Relaxed structures: Pm-3m SrTiO3(100) on P-4m2 AlInP2(100) [zincblende (110)]

3 cells of SrTiO3(100) on 2 of AlInP2(100), with [010] along [010]; the film is strained by +2.5% and −2.8% in the plane and +0.3% along its normal. The learned potential PET-MAD placed the film on the substrate, for up to three pairs of terminations. DFT then relaxed up to 6 Å on each side of the interface, with the rest of the substrate held and the rest of the film rigid, and the same atoms of each slab alone.

The interface (10 Al, 10 In, 45 O, 20 P, 15 Sr and 15 Ti atoms), relaxed in r2SCAN+rVV10:
115
Lattice="3.9996 0 0 0 11.3759 0 0 0 51.84" pbc="T T F"
P 1.995 3.938 6.637
P 1.995 9.625 6.637
In 3.994 5.266 7.219
In 3.994 10.954 7.219
Al 2.001 2.82 8.726
Al 2.001 8.508 8.726
P 0 1.528 8.775
P 0 7.216 8.775
P 2.001 4.105 10.768
In 0.002 5.67 10.815
P 2.001 9.793 10.768
In 0.002 11.358 10.815
P 0 1.55 12.783
Al 2 2.844 12.783
P 0 7.238 12.783
Al 2 8.532 12.783
In 0 0 14.783
P 2 4.138 14.783
In 0 5.688 14.783
P 2 9.826 14.783
P 0 1.55 16.783
Al 2 2.844 16.783
P 0 7.238 16.783
Al 2 8.532 16.783
In 0 0 18.782
P 2 4.138 18.782
In 0 5.688 18.782
P 2 9.826 18.782
Al 1.998 8.5 20.728
P 3.999 1.566 20.775
Al 1.999 2.87 20.841
P 3.997 7.197 20.812
P 1.998 9.875 22.659
In 3.997 0.056 22.809
In 3.997 5.578 22.79
P 1.997 4.064 22.948
Al 2.003 8.162 24.196
P 3.986 1.452 24.835
P 0.004 7.151 24.891
Al 1.987 2.699 25.068
O 1.984 3.401 26.687
Sr 3.967 4.881 27.38
O 2.022 6.878 27.607
Sr 3.99 8.582 27.645
O 2.018 10.333 27.596
Sr 0.031 0.898 27.669
O 2.067 1.095 29.243
O 0.064 2.936 29.286
O 2.093 4.784 29.357
Ti 1.967 6.711 29.396
Ti 1.997 10.46 29.425
Ti 1.929 2.947 29.55
O 0.044 6.711 29.515
O 0.039 10.522 29.536
O 2.057 8.615 29.687
O 1.995 2.903 31.371
Sr 3.978 4.929 31.448
Sr 3.987 0.941 31.479
O 2.012 6.626 31.486
Sr 0.007 8.595 31.453
O 2.012 10.641 31.47
O 2.001 1.033 33.395
O 0.001 2.929 33.395
Ti 2.001 2.929 33.395
O 2.001 4.825 33.395
O 0.001 6.721 33.395
Ti 2.001 6.721 33.395
O 2.001 8.617 33.395
O 0.001 10.513 33.395
Ti 2.001 10.513 33.395
Sr 0.001 1.033 35.353
O 2.001 2.929 35.353
Sr 0.001 4.825 35.353
O 2.001 6.721 35.353
Sr 0.001 8.617 35.353
O 2.001 10.513 35.353
O 2.001 1.033 37.31
O 0.001 2.929 37.31
Ti 2.001 2.929 37.31
O 2.001 4.825 37.31
O 0.001 6.721 37.31
Ti 2.001 6.721 37.31
O 2.001 8.617 37.31
O 0.001 10.513 37.31
Ti 2.001 10.513 37.31
Sr 0.001 1.033 39.268
O 2.001 2.929 39.268
Sr 0.001 4.825 39.268
O 2.001 6.721 39.268
Sr 0.001 8.617 39.268
O 2.001 10.513 39.268
O 2.107 1.032 41.219
O 0.076 2.929 41.213
Ti 1.916 2.931 41.201
O 2.107 4.824 41.219
O 0.076 6.721 41.213
Ti 1.916 6.723 41.201
O 2.107 8.617 41.219
O 0.076 10.512 41.213
Ti 1.916 10.515 41.201
O 2.049 2.929 43.171
O 2.049 6.721 43.171
O 2.049 10.513 43.171
Sr 3.932 1.035 43.262
Sr 3.932 4.827 43.262
Sr 3.932 8.618 43.262
O 0.1 2.929 45.023
Ti 1.895 2.932 45.021
O 0.1 6.721 45.023
Ti 1.895 6.724 45.021
O 0.1 10.514 45.023
Ti 1.895 10.516 45.021
O 2.099 1.032 45.22
O 2.099 4.824 45.22
O 2.099 8.616 45.22

The strained slab of Pm-3m SrTiO3(100) alone (45 O, 15 Sr and 15 Ti atoms), relaxed in r2SCAN+rVV10:
75
Lattice="3.9996 0 0 0 11.3759 0 0 0 30.72" pbc="T T F"
O 2.032 2.912 6.514
O 2.033 6.703 6.514
O 2.031 10.495 6.514
Sr 3.953 1.015 6.718
Sr 3.95 4.807 6.717
Sr 3.951 8.6 6.717
Ti 1.945 2.912 8.424
Ti 1.944 6.703 8.424
Ti 1.946 10.495 8.424
O 2.054 1.015 8.477
O 0.036 2.911 8.462
O 2.055 4.807 8.478
O 0.037 6.703 8.462
O 2.055 8.599 8.478
O 0.036 10.495 8.462
O 2.014 2.911 10.43
O 2.014 6.703 10.431
O 2.014 10.495 10.43
Sr 3.98 1.015 10.476
Sr 3.979 4.808 10.476
Sr 3.979 8.599 10.476
O 2.001 1.015 12.375
O 0.001 2.911 12.375
Ti 2.001 2.911 12.375
O 2.001 4.807 12.375
O 0.001 6.703 12.375
Ti 2.001 6.703 12.375
O 2.001 8.599 12.375
O 0.001 10.495 12.375
Ti 2.001 10.495 12.375
Sr 0.001 1.015 14.333
O 2.001 2.911 14.333
Sr 0.001 4.807 14.333
O 2.001 6.703 14.333
Sr 0.001 8.599 14.333
O 2.001 10.495 14.333
O 2.001 1.015 16.29
O 0.001 2.911 16.29
Ti 2.001 2.911 16.29
O 2.001 4.807 16.29
O 0.001 6.703 16.29
Ti 2.001 6.703 16.29
O 2.001 8.599 16.29
O 0.001 10.495 16.29
Ti 2.001 10.495 16.29
Sr 0.001 1.015 18.248
O 2.001 2.911 18.248
Sr 0.001 4.807 18.248
O 2.001 6.703 18.248
Sr 0.001 8.599 18.248
O 2.001 10.495 18.248
O 2.107 1.014 20.199
O 0.077 2.91 20.193
Ti 1.917 2.913 20.181
O 2.107 4.806 20.199
O 0.077 6.702 20.193
Ti 1.917 6.705 20.181
O 2.107 8.598 20.199
O 0.077 10.494 20.193
Ti 1.917 10.497 20.181
Sr 3.932 1.016 22.241
O 2.049 2.911 22.151
Sr 3.932 4.808 22.241
O 2.049 6.703 22.151
Sr 3.932 8.6 22.241
O 2.049 10.495 22.151
O 0.1 2.911 24.003
Ti 1.895 2.914 24
O 0.1 6.703 24.003
Ti 1.895 6.706 24
O 0.1 10.495 24.003
Ti 1.895 10.498 24
O 2.099 1.014 24.2
O 2.099 4.806 24.2
O 2.099 8.598 24.2

The interface (10 Al, 10 In, 45 O, 20 P, 15 Sr and 15 Ti atoms), relaxed in r2SCAN+rVV10:
115
Lattice="3.9996 0 0 0 11.3759 0 0 0 51.2" pbc="T T F"
P 1.995 3.938 6.654
P 1.995 9.625 6.654
In 3.994 5.266 7.237
In 3.994 10.954 7.237
Al 2.001 2.82 8.743
Al 2.001 8.508 8.743
P 0 1.528 8.792
P 0 7.216 8.792
P 2.001 4.105 10.785
In 0.002 5.67 10.833
P 2.001 9.793 10.785
In 0.002 11.358 10.833
P 0 1.55 12.801
Al 2 2.844 12.801
P 0 7.238 12.801
Al 2 8.532 12.801
In 0 0 14.8
P 2 4.138 14.8
In 0 5.688 14.8
P 2 9.826 14.8
P 0 1.55 16.8
Al 2 2.844 16.8
P 0 7.238 16.8
Al 2 8.532 16.8
In 0 0 18.8
P 2 4.138 18.8
In 0 5.688 18.8
P 2 9.826 18.8
P 3.993 1.552 20.775
Al 1.993 2.828 20.788
P 3.996 7.266 20.784
Al 1.995 8.579 20.863
In 3.995 5.592 22.666
In 3.989 0.05 22.801
P 1.995 4.091 22.811
P 1.987 9.898 22.897
P 3.975 7.269 24.525
P 3.986 1.579 24.795
Al 1.981 8.387 24.776
Al 1.989 2.848 24.871
O 2.048 3.895 26.389
O 1.986 8.09 26.659
O 3.992 9.817 26.844
Ti 0.008 7.892 26.9
Ti 0.166 0.32 26.99
O 1.957 0.344 27.109
Ti 3.856 4.074 27.096
O 0.106 5.921 27.188
O 0.074 2.285 27.449
Sr 2.037 9.816 28.813
O 3.678 4.193 28.949
O 3.911 7.939 28.86
O 3.928 0.187 28.985
Sr 2.039 2.094 28.988
Sr 1.962 6.088 28.984
O 1.863 7.897 30.844
Ti 0.014 0.289 30.882
O 1.879 0.309 30.915
O 3.852 2.215 30.878
O 1.823 4.129 30.877
Ti 3.971 4.109 30.907
O 3.832 6.022 30.903
Ti 3.999 7.922 30.891
O 3.824 9.775 30.961
O 3.915 0.315 32.845
Sr 1.915 2.211 32.845
O 3.915 4.107 32.845
Sr 1.915 6.003 32.845
O 3.915 7.899 32.845
Sr 1.915 9.795 32.845
O 1.915 0.315 34.803
Ti 3.915 0.315 34.803
O 3.915 2.211 34.803
O 1.915 4.107 34.803
Ti 3.915 4.107 34.803
O 3.915 6.003 34.803
O 1.915 7.899 34.803
Ti 3.915 7.899 34.803
O 3.915 9.795 34.803
O 3.915 0.315 36.761
Sr 1.915 2.211 36.761
O 3.915 4.107 36.761
Sr 1.915 6.003 36.761
O 3.915 7.899 36.761
Sr 1.915 9.795 36.761
O 1.915 0.315 38.718
Ti 3.915 0.315 38.718
O 3.915 2.211 38.718
O 1.915 4.107 38.718
Ti 3.915 4.107 38.718
O 3.915 6.003 38.718
O 1.915 7.899 38.718
Ti 3.915 7.899 38.718
O 3.915 9.795 38.718
Sr 1.921 2.21 40.616
Sr 1.921 6.002 40.616
Sr 1.921 9.794 40.616
O 3.911 0.315 40.656
O 3.911 4.107 40.656
O 3.911 7.899 40.656
O 1.906 0.315 42.632
O 3.902 2.21 42.614
O 1.906 4.107 42.632
O 3.902 6.002 42.614
O 1.906 7.899 42.632
O 3.902 9.794 42.614
Ti 3.932 0.316 42.669
Ti 3.932 4.108 42.669
Ti 3.932 7.9 42.669
Sr 1.93 2.213 44.367
Sr 1.93 6.005 44.367
Sr 1.93 9.797 44.367
O 3.907 0.313 44.572
O 3.907 4.105 44.572
O 3.907 7.897 44.572

The strained slab of Pm-3m SrTiO3(100) alone (45 O, 15 Sr and 15 Ti atoms), relaxed in r2SCAN+rVV10:
75
Lattice="3.9996 0 0 0 11.3759 0 0 0 30.72" pbc="T T F"
O 3.998 2.242 6.523
O 3.998 6.034 6.523
O 3.998 9.826 6.523
O 1.999 0.346 6.718
Ti 3.796 0.346 6.712
O 1.999 4.138 6.718
Ti 3.796 4.138 6.712
O 1.999 7.93 6.718
Ti 3.796 7.93 6.712
Sr 1.832 2.242 8.466
Sr 1.832 6.034 8.466
Sr 1.832 9.826 8.466
O 3.947 0.346 8.561
O 3.947 4.138 8.561
O 3.947 7.93 8.561
O 1.97 0.346 10.527
Ti 3.817 0.347 10.534
O 0.001 2.242 10.518
O 1.97 4.138 10.527
Ti 3.817 4.139 10.534
O 0.001 6.034 10.518
O 1.97 7.93 10.527
Ti 3.817 7.931 10.534
O 0.001 9.826 10.518
O 3.899 0.346 12.471
Sr 1.899 2.242 12.471
O 3.899 4.138 12.471
Sr 1.899 6.034 12.471
O 3.899 7.93 12.471
Sr 1.899 9.826 12.471
O 1.899 0.346 14.429
Ti 3.899 0.346 14.429
O 3.899 2.242 14.429
O 1.899 4.138 14.429
Ti 3.899 4.138 14.429
O 3.899 6.034 14.429
O 1.899 7.93 14.429
Ti 3.899 7.93 14.429
O 3.899 9.826 14.429
O 3.899 0.346 16.386
Sr 1.899 2.242 16.386
O 3.899 4.138 16.386
Sr 1.899 6.034 16.386
O 3.899 7.93 16.386
Sr 1.899 9.826 16.386
O 1.899 0.346 18.344
Ti 3.899 0.346 18.344
O 3.899 2.242 18.344
O 1.899 4.138 18.344
Ti 3.899 4.138 18.344
O 3.899 6.034 18.344
O 1.899 7.93 18.344
Ti 3.899 7.93 18.344
O 3.899 9.826 18.344
Sr 1.905 2.242 20.242
Sr 1.905 6.034 20.242
Sr 1.905 9.826 20.242
O 3.895 0.346 20.282
O 3.895 4.138 20.282
O 3.895 7.93 20.282
O 3.886 2.242 22.24
O 3.886 6.034 22.24
O 3.886 9.826 22.24
O 1.89 0.346 22.258
Ti 3.917 0.348 22.295
O 1.89 4.138 22.258
Ti 3.917 4.14 22.295
O 1.89 7.93 22.258
Ti 3.917 7.932 22.295
Sr 1.914 2.245 23.993
Sr 1.914 6.037 23.993
Sr 1.914 9.829 23.993
O 3.891 0.344 24.198
O 3.891 4.136 24.198
O 3.891 7.928 24.198

The interface (10 Al, 10 In, 45 O, 20 P, 15 Sr and 15 Ti atoms), relaxed in r2SCAN+rVV10:
115
Lattice="3.9996 0 0 0 11.3759 0 0 0 51.84" pbc="T T F"
P 3.997 1.447 6.64
P 3.997 7.135 6.64
Al 1.998 2.474 7.314
Al 1.998 8.162 7.314
In 0.002 0.021 8.765
In 0.002 5.709 8.765
P 2 4.163 8.933
P 2 9.851 8.933
P 0.001 1.526 10.852
Al 2.001 2.829 10.909
P 0.001 7.214 10.852
Al 2.001 8.517 10.909
In 0 0 12.881
P 2 4.138 12.881
In 0 5.688 12.881
P 2 9.826 12.881
P 0 1.55 14.881
Al 2 2.844 14.881
P 0 7.238 14.881
Al 2 8.532 14.881
In 0 0 16.881
P 2 4.138 16.881
In 0 5.688 16.881
P 2 9.826 16.881
P 0 1.55 18.881
Al 2 2.844 18.881
P 0 7.238 18.881
Al 2 8.532 18.881
P 1.999 4.203 20.815
In 3.999 11.329 20.83
P 1.999 9.776 20.898
In 3.999 5.755 20.97
P 3.998 1.6 22.775
Al 1.998 2.902 22.776
Al 1.998 8.496 22.934
P 3.998 7.201 23.093
In 3.998 11.118 24.392
P 1.996 3.976 24.794
P 1.999 9.768 24.945
In 3.996 5.444 25.063
O 0.003 5.898 27.178
O 0.01 1.703 27.573
Sr 1.968 7.648 27.585
O 0.013 9.581 27.62
Sr 1.992 3.714 27.697
Sr 1.976 11.342 27.709
O 0.04 3.82 29.298
Ti 3.968 1.858 29.421
O 2.041 5.693 29.362
O 0.06 7.561 29.43
Ti 3.96 9.482 29.443
O 2.026 1.9 29.513
Ti 3.926 5.701 29.478
O 2.027 9.466 29.526
O 0.042 11.372 29.663
O 3.998 5.654 31.361
O 0.005 1.993 31.457
Sr 1.979 3.732 31.469
Sr 1.974 7.638 31.46
O 0.006 9.404 31.481
Sr 1.99 11.367 31.473
O 1.994 1.892 33.386
Ti 3.994 1.892 33.386
O 3.994 3.788 33.386
O 1.994 5.684 33.386
Ti 3.994 5.684 33.386
O 3.994 7.58 33.386
O 1.994 9.476 33.386
Ti 3.994 9.476 33.386
O 3.994 11.372 33.386
O 3.994 1.892 35.343
Sr 1.994 3.788 35.343
O 3.994 5.684 35.343
Sr 1.994 7.58 35.343
O 3.994 9.476 35.343
Sr 1.994 11.372 35.343
O 1.994 1.892 37.301
Ti 3.994 1.892 37.301
O 3.994 3.788 37.301
O 1.994 5.684 37.301
Ti 3.994 5.684 37.301
O 3.994 7.58 37.301
O 1.994 9.476 37.301
Ti 3.994 9.476 37.301
O 3.994 11.372 37.301
O 3.994 1.892 39.258
Sr 1.994 3.788 39.258
O 3.994 5.684 39.258
Sr 1.994 7.58 39.258
O 3.994 9.476 39.258
Sr 1.994 11.372 39.258
O 2.07 1.891 41.203
Ti 3.91 1.894 41.191
O 0.1 3.787 41.209
O 2.07 5.683 41.203
Ti 3.91 5.686 41.191
O 0.1 7.579 41.209
O 2.07 9.475 41.203
Ti 3.91 9.478 41.191
O 0.1 11.371 41.209
O 0.043 1.891 43.162
O 0.043 5.684 43.162
O 0.043 9.476 43.162
Sr 1.926 3.789 43.252
Sr 1.926 7.581 43.252
Sr 1.926 11.373 43.252
O 2.093 1.892 45.013
Ti 3.889 1.895 45.011
O 2.093 5.684 45.013
Ti 3.889 5.687 45.011
O 2.093 9.476 45.013
Ti 3.889 9.479 45.011
O 0.093 3.787 45.21
O 0.093 7.579 45.21
O 0.093 11.371 45.21
